Relaxed crystal structures

NiMoO4 (C2/m), relaxed in r2SCAN+U:
{"group": "C2/m", "cell": {"a": 10.172, "b": 9.174, "c": 7.018, "beta": 107.29}, "sites": [["Ni", "4h", 0, 0.1764, 0.5], ["Ni", "4i", 0.8013, 0, 0.1463], ["Mo", "4g", 0, 0.2501, 0], ["Mo", "4i", 0.2705, 0, 0.4037], ["O", "4i", 0.1394, 0, 0.5391], ["O", "4i", 0.2011, 0, 0.1422], ["O", "8j", 0.1443, 0.3559, 0.1101], ["O", "8j", 0.4583, 0.3479, 0.1982], ["O", "8j", 0.3666, 0.1582, 0.4725]]}

Ni9Mo2O16 (C2/m), relaxed in r2SCAN+U:
{"group": "C2/m", "cell": {"a": 10.271, "b": 6.051, "c": 10.03, "beta": 109.51}, "sites": [["Ni", "2a", 0, 0, 0], ["Ni", "4e", 0.25, 0.25, 0], ["Ni", "4i", 0.2472, 0, 0.2476], ["Ni", "8j", 0.9981, 0.2596, 0.2322], ["Mo", "4i", 0.8097, 0, 0.4214], ["O", "4i", 0.8897, 0, 0.1157], ["O", "8j", 0.1182, 0.2116, 0.1171], ["O", "4i", 0.368, 0, 0.1309], ["O", "4i", 0.1304, 0, 0.3869], ["O", "4i", 0.6266, 0, 0.3586], ["O", "8j", 0.8729, 0.2403, 0.3646]]}

Ni2MoO6 (P-31m), relaxed in r2SCAN+U:
{"group": "P-31m", "cell": {"a": 4.847, "c": 4.279}, "sites": [["Ni", "2c", "1/3", "2/3", 0], ["Mo", "1b", 0, 0, 0.5], ["O", "6k", 0.3287, 0, 0.2476]]}

Ni7O8 (P4332), relaxed in r2SCAN+U:
{"group": "P4_332", "cell": {"a": 8.285}, "sites": [["Ni", "4a", 0.125, 0.125, 0.125], ["Ni", "12d", 0.125, 0.6273, 0.6227], ["Ni", "12d", 0.125, 0.3711, 0.8789], ["O", "8c", 0.3739, 0.3739, 0.3739], ["O", "24e", 0.1447, 0.3749, 0.1266]]}
